Relaxed structures from a DFT study of the solute Cd on the (111) surface of Pd (Fm-3m); unreconstructed, with the B step (close-packed, with a triangular microfacet), on the vicinal (332) surface with terraces 12.7 Å wide, one Cd per 8.2 Å of step

They can include metastable forms, forms that only their symmetry keeps from distorting, and reference structures, such as a clean host or a free molecule. Many lattices were held, and may come from another functional.

A slab (27 Pd atoms), relaxed in PBEsol with the first 13 atoms held:
27
Lattice="2.7395 0 0 0 12.8493 0 0 0 24.7" pbc="T T F"
Pd 1.37 8.177 5.481
Pd 0 10.513 5.894
Pd 1.37 0 6.307
Pd 0 2.336 6.72
Pd 1.37 4.672 7.133
Pd 0 7.009 7.546
Pd 1.37 9.345 7.959
Pd 0 11.681 8.372
Pd 1.37 1.168 8.785
Pd 0 3.504 9.198
Pd 1.37 5.841 9.611
Pd 0 8.177 10.024
Pd 1.37 10.513 10.437
Pd 0 0.01 10.835
Pd 1.37 2.365 11.251
Pd 0 4.711 11.67
Pd 1.37 7.022 12.106
Pd 0 9.349 12.497
Pd 1.37 11.684 12.886
Pd 0 1.17 13.283
Pd 1.37 3.531 13.686
Pd 0 5.926 14.213
Pd 1.37 8.226 14.595
Pd 0 10.527 14.967
Pd 1.37 12.829 15.361
Pd 0 2.261 15.753
Pd 1.37 4.557 16.09

A slab (1 Cd and 80 Pd atoms), relaxed in PBEsol with the first 39 atoms held:
81
Lattice="8.2184 0 0 0 12.8493 0 0 0 24.7" pbc="T T F"
Pd 1.37 8.177 5.481
Pd 4.109 8.177 5.481
Pd 6.849 8.177 5.481
Pd 0 10.513 5.894
Pd 2.739 10.513 5.894
Pd 5.479 10.513 5.894
Pd 1.37 0 6.307
Pd 4.109 0 6.307
Pd 6.849 0 6.307
Pd 0 2.336 6.72
Pd 2.739 2.336 6.72
Pd 5.479 2.336 6.72
Pd 1.37 4.672 7.133
Pd 4.109 4.672 7.133
Pd 6.849 4.672 7.133
Pd 0 7.009 7.546
Pd 2.739 7.009 7.546
Pd 5.479 7.009 7.546
Pd 1.37 9.345 7.959
Pd 4.109 9.345 7.959
Pd 6.849 9.345 7.959
Pd 0 11.681 8.372
Pd 2.739 11.681 8.372
Pd 5.479 11.681 8.372
Pd 1.37 1.168 8.785
Pd 4.109 1.168 8.785
Pd 6.849 1.168 8.785
Pd 0 3.504 9.198
Pd 2.739 3.504 9.198
Pd 5.479 3.504 9.198
Pd 1.37 5.841 9.611
Pd 4.109 5.841 9.611
Pd 6.849 5.841 9.611
Pd 0 8.177 10.024
Pd 2.739 8.177 10.024
Pd 5.479 8.177 10.024
Pd 1.37 10.513 10.437
Pd 4.109 10.513 10.437
Pd 6.849 10.513 10.437
Pd 0 0.001 10.846
Pd 2.738 0.009 10.828
Pd 5.48 0.009 10.828
Pd 1.369 2.36 11.248
Pd 4.109 2.362 11.246
Pd 6.85 2.36 11.248
Pd 0 4.708 11.669
Pd 2.738 4.706 11.667
Pd 5.48 4.706 11.667
Pd 1.368 7.023 12.102
Pd 4.109 7.018 12.102
Pd 6.85 7.023 12.102
Pd 2.738 9.349 12.497
Pd 5.481 9.349 12.497
Pd 0 9.355 12.533
Pd 1.362 11.676 12.918
Pd 4.109 11.685 12.877
Pd 6.857 11.676 12.918
Pd 0 1.171 13.284
Pd 2.74 1.171 13.279
Pd 5.479 1.171 13.279
Pd 1.37 3.528 13.685
Pd 4.109 3.525 13.685
Pd 6.849 3.528 13.685
Pd 0 5.918 14.206
Pd 2.744 5.905 14.201
Pd 5.474 5.905 14.201
Pd 1.386 8.196 14.591
Pd 4.109 8.219 14.581
Pd 6.832 8.196 14.591
Pd 2.752 10.528 14.965
Pd 5.466 10.528 14.965
Cd 0 10.485 15.22
Pd 1.382 0.016 15.367
Pd 6.836 0.016 15.367
Pd 4.109 12.841 15.354
Pd 0 2.279 15.752
Pd 2.746 2.288 15.759
Pd 5.472 2.288 15.759
Pd 1.368 4.572 16.093
Pd 4.109 4.573 16.1
Pd 6.85 4.572 16.093

A slab (1 Cd and 80 Pd atoms), relaxed in PBEsol with the first 39 atoms held:
81
Lattice="8.2184 0 0 0 12.8493 0 0 0 24.7" pbc="T T F"
Pd 1.37 8.177 5.481
Pd 4.109 8.177 5.481
Pd 6.849 8.177 5.481
Pd 0 10.513 5.894
Pd 2.739 10.513 5.894
Pd 5.479 10.513 5.894
Pd 1.37 0 6.307
Pd 4.109 0 6.307
Pd 6.849 0 6.307
Pd 0 2.336 6.72
Pd 2.739 2.336 6.72
Pd 5.479 2.336 6.72
Pd 1.37 4.672 7.133
Pd 4.109 4.672 7.133
Pd 6.849 4.672 7.133
Pd 0 7.009 7.546
Pd 2.739 7.009 7.546
Pd 5.479 7.009 7.546
Pd 1.37 9.345 7.959
Pd 4.109 9.345 7.959
Pd 6.849 9.345 7.959
Pd 0 11.681 8.372
Pd 2.739 11.681 8.372
Pd 5.479 11.681 8.372
Pd 1.37 1.168 8.785
Pd 4.109 1.168 8.785
Pd 6.849 1.168 8.785
Pd 0 3.504 9.198
Pd 2.739 3.504 9.198
Pd 5.479 3.504 9.198
Pd 1.37 5.841 9.611
Pd 4.109 5.841 9.611
Pd 6.849 5.841 9.611
Pd 0 8.177 10.024
Pd 2.739 8.177 10.024
Pd 5.479 8.177 10.024
Pd 1.37 10.513 10.437
Pd 4.109 10.513 10.437
Pd 6.849 10.513 10.437
Pd 0 0.013 10.834
Pd 2.738 0.01 10.831
Pd 5.48 0.01 10.831
Pd 4.109 2.366 11.25
Pd 1.37 2.37 11.255
Pd 6.848 2.37 11.255
Pd 0 4.713 11.689
Pd 2.737 4.713 11.679
Pd 5.481 4.713 11.679
Pd 1.372 7.026 12.116
Pd 4.109 7.018 12.114
Pd 6.846 7.026 12.116
Pd 0 9.356 12.496
Pd 2.743 9.354 12.49
Pd 5.476 9.354 12.49
Pd 1.371 11.687 12.885
Pd 4.109 11.68 12.878
Pd 6.848 11.687 12.885
Pd 0 1.175 13.283
Pd 2.743 1.161 13.276
Pd 5.476 1.161 13.276
Pd 1.378 3.519 13.711
Pd 4.109 3.527 13.687
Pd 6.84 3.519 13.711
Pd 2.748 5.919 14.239
Pd 5.471 5.919 14.239
Cd 0 5.93 14.33
Pd 4.109 8.233 14.59
Pd 1.389 8.277 14.59
Pd 6.83 8.277 14.59
Pd 0 10.547 14.964
Pd 2.75 10.553 14.972
Pd 5.469 10.553 14.972
Pd 1.369 12.834 15.364
Pd 4.109 12.828 15.363
Pd 6.849 12.834 15.364
Pd 0 2.248 15.77
Pd 2.751 2.237 15.752
Pd 5.468 2.237 15.752
Pd 4.109 4.537 16.106
Pd 1.393 4.498 16.174
Pd 6.826 4.498 16.174

A slab (1 Cd and 80 Pd atoms), relaxed in PBEsol with the first 39 atoms held:
81
Lattice="8.2184 0 0 0 12.8493 0 0 0 24.7" pbc="T T F"
Pd 1.37 8.177 5.481
Pd 4.109 8.177 5.481
Pd 6.849 8.177 5.481
Pd 0 10.513 5.894
Pd 2.739 10.513 5.894
Pd 5.479 10.513 5.894
Pd 1.37 0 6.307
Pd 4.109 0 6.307
Pd 6.849 0 6.307
Pd 0 2.336 6.72
Pd 2.739 2.336 6.72
Pd 5.479 2.336 6.72
Pd 1.37 4.672 7.133
Pd 4.109 4.672 7.133
Pd 6.849 4.672 7.133
Pd 0 7.009 7.546
Pd 2.739 7.009 7.546
Pd 5.479 7.009 7.546
Pd 1.37 9.345 7.959
Pd 4.109 9.345 7.959
Pd 6.849 9.345 7.959
Pd 0 11.681 8.372
Pd 2.739 11.681 8.372
Pd 5.479 11.681 8.372
Pd 1.37 1.168 8.785
Pd 4.109 1.168 8.785
Pd 6.849 1.168 8.785
Pd 0 3.504 9.198
Pd 2.739 3.504 9.198
Pd 5.479 3.504 9.198
Pd 1.37 5.841 9.611
Pd 4.109 5.841 9.611
Pd 6.849 5.841 9.611
Pd 0 8.177 10.024
Pd 2.739 8.177 10.024
Pd 5.479 8.177 10.024
Pd 1.37 10.513 10.437
Pd 4.109 10.513 10.437
Pd 6.849 10.513 10.437
Pd 0 0.007 10.833
Pd 2.74 0.007 10.833
Pd 5.479 0.01 10.833
Pd 1.37 2.357 11.243
Pd 4.109 2.363 11.25
Pd 6.849 2.363 11.25
Pd 0.005 4.701 11.677
Pd 2.735 4.701 11.677
Pd 5.479 4.706 11.669
Pd 1.37 7.015 12.113
Pd 4.108 7.019 12.099
Pd 6.85 7.019 12.099
Pd 0.001 9.347 12.497
Pd 2.738 9.347 12.497
Pd 5.479 9.346 12.496
Pd 1.37 11.69 12.888
Pd 4.108 11.682 12.884
Pd 6.849 11.682 12.884
Pd 0 1.178 13.281
Pd 2.739 1.178 13.281
Pd 5.479 1.169 13.28
Pd 1.37 3.544 13.732
Pd 4.111 3.529 13.692
Pd 6.847 3.529 13.692
Pd -0.001 5.909 14.223
Pd 2.74 5.909 14.223
Pd 5.479 5.918 14.202
Pd 1.37 8.222 14.594
Pd 4.109 8.216 14.591
Pd 6.849 8.216 14.591
Pd 0.001 10.522 14.964
Pd 2.738 10.522 14.964
Pd 5.479 10.516 14.966
Pd 1.37 12.836 15.359
Pd 4.113 12.817 15.354
Pd 6.845 12.817 15.354
Pd 5.479 2.261 15.746
Pd 2.743 2.27 15.752
Pd 8.215 2.27 15.752
Pd 4.125 4.567 16.109
Pd 6.833 4.567 16.109
Cd 1.37 4.658 16.296

A slab (1 Cd and 81 Pd atoms), relaxed in PBEsol with the first 39 atoms held:
82
Lattice="8.2184 0 0 0 12.8493 0 0 0 24.7" pbc="T T F"
Pd 1.37 8.177 5.481
Pd 4.109 8.177 5.481
Pd 6.849 8.177 5.481
Pd 0 10.513 5.894
Pd 2.739 10.513 5.894
Pd 5.479 10.513 5.894
Pd 1.37 0 6.307
Pd 4.109 0 6.307
Pd 6.849 0 6.307
Pd 0 2.336 6.72
Pd 2.739 2.336 6.72
Pd 5.479 2.336 6.72
Pd 1.37 4.672 7.133
Pd 4.109 4.672 7.133
Pd 6.849 4.672 7.133
Pd 0 7.009 7.546
Pd 2.739 7.009 7.546
Pd 5.479 7.009 7.546
Pd 1.37 9.345 7.959
Pd 4.109 9.345 7.959
Pd 6.849 9.345 7.959
Pd 0 11.681 8.372
Pd 2.739 11.681 8.372
Pd 5.479 11.681 8.372
Pd 1.37 1.168 8.785
Pd 4.109 1.168 8.785
Pd 6.849 1.168 8.785
Pd 0 3.504 9.198
Pd 2.739 3.504 9.198
Pd 5.479 3.504 9.198
Pd 1.37 5.841 9.611
Pd 4.109 5.841 9.611
Pd 6.849 5.841 9.611
Pd 0 8.177 10.024
Pd 2.739 8.177 10.024
Pd 5.479 8.177 10.024
Pd 1.37 10.513 10.437
Pd 4.109 10.513 10.437
Pd 6.849 10.513 10.437
Pd 0 0.007 10.835
Pd 2.739 0.006 10.836
Pd 5.479 0.007 10.835
Pd 1.368 2.355 11.246
Pd 4.111 2.355 11.246
Pd 6.849 2.363 11.253
Pd 0.001 4.709 11.675
Pd 2.739 4.698 11.658
Pd 5.478 4.709 11.675
Pd 1.364 7.029 12.101
Pd 4.115 7.029 12.101
Pd 6.849 7.022 12.111
Pd 0.001 9.349 12.505
Pd 2.739 9.347 12.51
Pd 5.478 9.349 12.505
Pd 1.373 11.686 12.893
Pd 4.106 11.686 12.893
Pd 6.849 11.684 12.887
Pd 2.739 1.176 13.286
Pd 5.48 1.171 13.287
Pd 8.218 1.171 13.287
Pd 1.362 3.523 13.693
Pd 4.117 3.523 13.693
Pd 6.849 3.531 13.693
Pd 2.739 5.875 14.128
Pd 5.483 5.926 14.221
Pd 8.215 5.926 14.221
Pd 1.357 8.238 14.629
Pd 4.122 8.238 14.629
Pd 6.849 8.235 14.6
Pd 0 10.543 14.975
Pd 2.739 10.538 14.988
Pd 5.479 10.543 14.975
Pd 1.371 12.846 15.366
Pd 4.108 12.846 15.366
Pd 6.849 12.839 15.361
Pd 0.001 2.281 15.763
Pd 2.739 2.29 15.763
Pd 5.478 2.281 15.763
Pd 1.362 4.585 16.139
Pd 4.117 4.585 16.139
Pd 6.849 4.565 16.106
Cd 2.739 6.944 16.607

A slab (1 Cd and 81 Pd atoms), relaxed in PBEsol with the first 39 atoms held:
82
Lattice="8.2184 0 0 0 12.8493 0 0 0 24.7" pbc="T T F"
Pd 1.37 8.177 5.481
Pd 4.109 8.177 5.481
Pd 6.849 8.177 5.481
Pd 0 10.513 5.894
Pd 2.739 10.513 5.894
Pd 5.479 10.513 5.894
Pd 1.37 0 6.307
Pd 4.109 0 6.307
Pd 6.849 0 6.307
Pd 0 2.336 6.72
Pd 2.739 2.336 6.72
Pd 5.479 2.336 6.72
Pd 1.37 4.672 7.133
Pd 4.109 4.672 7.133
Pd 6.849 4.672 7.133
Pd 0 7.009 7.546
Pd 2.739 7.009 7.546
Pd 5.479 7.009 7.546
Pd 1.37 9.345 7.959
Pd 4.109 9.345 7.959
Pd 6.849 9.345 7.959
Pd 0 11.681 8.372
Pd 2.739 11.681 8.372
Pd 5.479 11.681 8.372
Pd 1.37 1.168 8.785
Pd 4.109 1.168 8.785
Pd 6.849 1.168 8.785
Pd 0 3.504 9.198
Pd 2.739 3.504 9.198
Pd 5.479 3.504 9.198
Pd 1.37 5.841 9.611
Pd 4.109 5.841 9.611
Pd 6.849 5.841 9.611
Pd 0 8.177 10.024
Pd 2.739 8.177 10.024
Pd 5.479 8.177 10.024
Pd 1.37 10.513 10.437
Pd 4.109 10.513 10.437
Pd 6.849 10.513 10.437
Pd 2.742 0.01 10.836
Pd 5.479 0.012 10.832
Pd 8.216 0.01 10.836
Pd 1.37 2.36 11.254
Pd 4.113 2.362 11.252
Pd 6.845 2.362 11.252
Pd 0 4.708 11.67
Pd 2.739 4.708 11.67
Pd 5.479 4.707 11.669
Pd 1.37 7.026 12.112
Pd 4.108 7.022 12.105
Pd 6.849 7.022 12.105
Pd 5.479 9.347 12.501
Pd 0 9.35 12.503
Pd 2.739 9.35 12.503
Pd 1.37 11.684 12.89
Pd 4.11 11.682 12.891
Pd 6.848 11.682 12.891
Pd 0 1.166 13.291
Pd 2.739 1.166 13.291
Pd 5.479 1.161 13.294
Pd 1.37 3.528 13.69
Pd 4.108 3.524 13.686
Pd 6.85 3.524 13.686
Pd 0 5.919 14.209
Pd 2.74 5.919 14.209
Pd 5.479 5.914 14.203
Pd 1.37 8.214 14.611
Pd 4.114 8.21 14.597
Pd 6.844 8.21 14.597
Pd 2.77 10.51 14.972
Pd 5.479 10.524 14.973
Pd 8.188 10.51 14.972
Pd 1.37 0.012 15.381
Pd 4.113 12.833 15.382
Pd 6.845 12.833 15.382
Pd 2.745 2.277 15.76
Pd 5.479 2.273 15.76
Pd 8.212 2.277 15.76
Pd 1.37 4.568 16.094
Pd 4.111 4.569 16.091
Pd 6.847 4.569 16.091
Cd 1.37 10.908 17.216

A slab (1 Cd and 81 Pd atoms), relaxed in PBEsol with the first 39 atoms held:
82
Lattice="8.2184 0 0 0 12.8493 0 0 0 24.7" pbc="T T F"
Pd 1.37 8.177 5.481
Pd 4.109 8.177 5.481
Pd 6.849 8.177 5.481
Pd 0 10.513 5.894
Pd 2.739 10.513 5.894
Pd 5.479 10.513 5.894
Pd 1.37 0 6.307
Pd 4.109 0 6.307
Pd 6.849 0 6.307
Pd 0 2.336 6.72
Pd 2.739 2.336 6.72
Pd 5.479 2.336 6.72
Pd 1.37 4.672 7.133
Pd 4.109 4.672 7.133
Pd 6.849 4.672 7.133
Pd 0 7.009 7.546
Pd 2.739 7.009 7.546
Pd 5.479 7.009 7.546
Pd 1.37 9.345 7.959
Pd 4.109 9.345 7.959
Pd 6.849 9.345 7.959
Pd 0 11.681 8.372
Pd 2.739 11.681 8.372
Pd 5.479 11.681 8.372
Pd 1.37 1.168 8.785
Pd 4.109 1.168 8.785
Pd 6.849 1.168 8.785
Pd 0 3.504 9.198
Pd 2.739 3.504 9.198
Pd 5.479 3.504 9.198
Pd 1.37 5.841 9.611
Pd 4.109 5.841 9.611
Pd 6.849 5.841 9.611
Pd 0 8.177 10.024
Pd 2.739 8.177 10.024
Pd 5.479 8.177 10.024
Pd 1.37 10.513 10.437
Pd 4.109 10.513 10.437
Pd 6.849 10.513 10.437
Pd 0 0.008 10.842
Pd 2.742 0.01 10.836
Pd 5.477 0.01 10.836
Pd 4.109 2.364 11.25
Pd 1.373 2.362 11.252
Pd 6.846 2.362 11.252
Pd 0 4.706 11.67
Pd 2.74 4.707 11.67
Pd 5.479 4.707 11.67
Pd 1.37 7.022 12.106
Pd 4.109 7.023 12.104
Pd 6.849 7.022 12.106
Pd 0 9.351 12.504
Pd 2.739 9.35 12.503
Pd 5.479 9.35 12.503
Pd 1.371 11.682 12.892
Pd 4.109 11.679 12.896
Pd 6.847 11.682 12.892
Pd 0 1.166 13.291
Pd 2.739 1.165 13.29
Pd 5.48 1.165 13.29
Pd 1.367 3.524 13.69
Pd 4.109 3.522 13.688
Pd 6.852 3.524 13.69
Pd 0 5.918 14.208
Pd 2.74 5.917 14.206
Pd 5.478 5.917 14.206
Pd 1.376 8.21 14.597
Pd 4.109 8.219 14.595
Pd 6.842 8.21 14.597
Pd 0 10.488 14.971
Pd 2.741 10.521 14.982
Pd 5.478 10.521 14.982
Pd 1.4 12.843 15.381
Pd 4.109 12.834 15.373
Pd 6.818 12.843 15.381
Pd 0 2.266 15.773
Pd 2.745 2.279 15.763
Pd 5.474 2.279 15.763
Pd 1.368 4.566 16.092
Pd 4.109 4.573 16.091
Pd 6.85 4.566 16.092
Cd 0 11.694 17.355
